Crystal record: PdAg2I6 (P-31m)

This crystal was modelled from PdAg2F6 (P-3; itself a constructed crystal) by replacing F by I.

Method
We optimised the atoms and lattice with plane-wave r2SCAN in our DFT code, keeping the symmetry. For comparison we relaxed it with PBEsol (our DFT code), the machine-learned potential PET-MAD-S 1.6 and vdW-DF3-opt1 (Quantum ESPRESSO).

Computing times, on virtual CPUs of a shared AMD EPYC server
Method | k-points | One run
r2SCAN (our DFT code) | 5×5×4 | 58 s on 1 CPU
r2SCAN (GPAW) | 5×5×4 | not given
PBEsol (our DFT code) | 5×5×4 | 33 s on 1 CPU
vdW-DF3-opt1 (Quantum ESPRESSO) | 5×5×4 | not given
r2SCAN+rVV10 (VASP) | 5×5×4 | not given
PET-MAD-S 1.6 | n/a | under 1 s on 1 CPU
PBEsol+DMFT (w2dynamics) | 6×6×6 | not given
One run is the wall time to compute the 9-atom cell from scratch, at fixed geometry with those k-points, plus any analysis of its bands, orbitals and charges, which differs between methods. DMFT's k-points and times are for primitive cells, which can have fewer atoms, and one run covers its bands and all the iterations of its loop.

A machine-learned potential finds that this structure, once disturbed, distorts and gains at least 59 meV per atom. The formation energy's elemental references include the I2 molecule. vdW-DF3-opt1 is a nonlocal van der Waals functional of the third generation, whose exchange and kernel were fitted together to molecular dimers.

Structure
The crystal is trigonal (P-31m). Its primitive cell in extended XYZ format, in Å:
9
Lattice="7.0856 0 0 -3.5428 6.1363 0 0 0 6.6301" pbc="T T T"
I 4.812 0 1.564
I 2.273 0 5.066
I 1.137 1.969 1.564
I 2.406 4.168 5.066
I -2.406 4.168 1.564
I -1.137 1.969 5.066
Pd 0 0 0
Ag 0 4.091 3.315
Ag 3.543 2.045 3.315

Ag has 6 I at 2.98 Å; Pd has 6 I at 2.76 Å.

Stability
At 0 K, PBEsol finds a vibration that is very soft or unstable.

Properties
Property | r2SCAN | PBEsol | PET-MAD-S 1.6 | vdW-DF3-opt1
Formation energy (eV/atom) | −0.321 | −0.322 | −0.330 | −0.434
Volume per atom (Å³) | 32.03 | 30.21 | 31.95 | 30.78
Bulk modulus (GPa) | n/a | 46 | 39 | n/a
Shear modulus (GPa) | n/a | 7 | 6 | n/a
Debye temperature from elasticity (K) | n/a | 108 | 107 | n/a
Highest TO phonon at Γ (cm⁻¹) | n/a | 157 | 159 | n/a

It has no band gap in r2SCAN. Dynamical mean-field theory (PBEsol+DMFT in w2dynamics; U = 5.2 eV and J = 0.7 eV on Pd d; a static U of 3 eV on I p) describes the paramagnet at 600 K. Such results depend on U and J, and some true Mott insulators stay metals. The paramagnet is a Fermi liquid. It has a mass enhancement of 1.0 and no large unscreened d moment.